Relaxed structures: Fm-3m NbN(100) on Pnnm PtO2(110)

2 cells of NbN(100) on 1 of PtO2(110), with [011] along [001]; the film is strained by +2.5% and +1.3% in the plane and −0.4% along its normal. The learned potential PET-MAD placed the film on the substrate, for up to three pairs of terminations. DFT then relaxed up to 6 Å on each side of the interface, with the rest of the substrate held and the rest of the film rigid, and the same atoms of each slab alone.

The interface (12 N, 12 Nb, 28 O and 14 Pt atoms), relaxed in r2SCAN+rVV10:
66
Lattice="3.1543 0 0 0 6.3826 0 0 0 48" pbc="T T F"
O 3.151 3.169 6.757
O 1.576 5.237 7.678
Pt 3.151 0.066 7.953
O 1.574 1.287 7.962
Pt 1.574 3.268 7.955
O 3.152 3.429 9.21
O 0 6.037 9.948
O 1.577 1.908 10.844
Pt 3.154 3.126 11.164
Pt 1.577 6.321 11.166
O 1.576 4.341 11.473
O 0 0.242 12.377
O 0 2.8 13.146
O 1.577 5.104 14.038
Pt 1.577 3.125 14.357
Pt 0 6.316 14.357
O 1.577 1.146 14.676
O 0 3.45 15.568
O 0 6.008 16.338
O 1.577 1.929 17.23
Pt 0 3.142 17.549
Pt 1.577 6.333 17.549
O 1.577 4.354 17.867
O 0 0.276 18.76
O 0 2.833 19.529
O 1.577 5.137 20.421
Pt 1.577 3.158 20.74
Pt 0 6.349 20.74
O 1.577 1.179 21.059
O 0 3.483 21.951
O 0 6.041 22.72
O 1.575 1.987 23.608
Pt 1.576 0.011 23.911
Pt 3.149 3.199 23.932
O 1.576 4.414 24.265
O 0.004 0.288 25.102
O 3.112 2.902 25.935
O 1.531 5.325 26.839
Pt 1.529 3.34 27.107
Pt 3.11 0.097 27.325
O 1.581 1.318 27.811
O 3.085 3.64 28.311
Nb 2.43 0.732 29.871
Nb 2.991 3.963 30.242
N 1.216 5.577 30.154
N 1.285 2.419 30.309
N 2.855 0.825 32.108
N 2.86 4.017 32.348
Nb 1.297 2.389 32.441
Nb 1.266 5.724 32.404
Nb 2.756 0.53 34.411
Nb 2.728 3.709 34.442
N 1.171 2.135 34.619
N 1.175 5.336 34.571
N 2.825 0.718 36.677
Nb 1.248 2.314 36.677
N 2.825 3.909 36.677
Nb 1.248 5.505 36.677
N 1.253 2.322 38.832
N 1.253 5.514 38.832
Nb 2.829 0.725 38.995
Nb 2.829 3.916 38.995
Nb 1.254 2.319 40.913
Nb 1.254 5.51 40.913
N 2.834 0.725 41.18
N 2.834 3.917 41.18

The slab of Pnnm PtO2(110) alone (28 O and 14 Pt atoms), relaxed in r2SCAN+rVV10:
42
Lattice="3.1543 0 0 0 6.3826 0 0 0 35.84" pbc="T T F"
O 3.151 3.169 7.13
O 1.576 5.237 8.051
Pt 3.151 0.066 8.326
O 1.574 1.287 8.335
Pt 1.574 3.268 8.328
O 3.152 3.429 9.584
O 0 6.037 10.322
O 1.577 1.908 11.217
Pt 3.154 3.126 11.538
Pt 1.577 6.321 11.539
O 1.576 4.341 11.846
O 0 0.242 12.751
O 0 2.8 13.52
O 1.577 5.104 14.412
Pt 1.577 3.125 14.731
Pt 0 6.316 14.731
O 1.577 1.146 15.05
O 0 3.45 15.942
O 0 6.008 16.711
O 1.577 1.929 17.603
Pt 0 3.142 17.922
Pt 1.577 6.333 17.922
O 1.577 4.354 18.241
O 0 0.276 19.133
O 0 2.833 19.902
O 1.577 5.137 20.794
Pt 1.577 3.158 21.113
Pt 0 6.349 21.113
O 1.577 1.179 21.432
O 0 3.483 22.324
O 0 6.041 23.094
O 1.577 1.959 23.985
Pt 3.154 3.167 24.316
Pt 1.577 6.357 24.285
O 1.577 4.389 24.661
O 0 0.247 25.496
O 3.154 2.888 26.285
Pt 1.577 3.008 27.531
Pt 3.154 6.202 27.474
O 1.577 4.989 27.647
O 1.577 1.029 27.773
O 3.154 3.063 28.739

The strained slab of Fm-3m NbN(100) alone (12 N and 12 Nb atoms), relaxed in r2SCAN+rVV10:
24
Lattice="3.1543 0 0 0 6.3826 0 0 0 25.6" pbc="T T F"
N 1.389 2.54 7.202
N 1.389 5.732 7.202
Nb 2.982 0.971 7.509
Nb 2.982 4.162 7.509
Nb 1.316 2.321 9.453
Nb 1.316 5.512 9.453
N 2.901 0.727 9.585
N 2.901 3.918 9.585
N 1.441 2.476 11.669
N 1.441 5.667 11.669
Nb 3.027 0.906 11.782
Nb 3.027 4.097 11.782
N 2.834 0.635 13.882
Nb 1.257 2.231 13.882
N 2.834 3.826 13.882
Nb 1.257 5.422 13.882
N 1.262 2.239 16.036
N 1.262 5.43 16.036
Nb 2.838 0.641 16.199
Nb 2.838 3.833 16.199
Nb 1.262 2.236 18.118
Nb 1.262 5.427 18.118
N 2.843 0.642 18.384
N 2.843 3.833 18.384
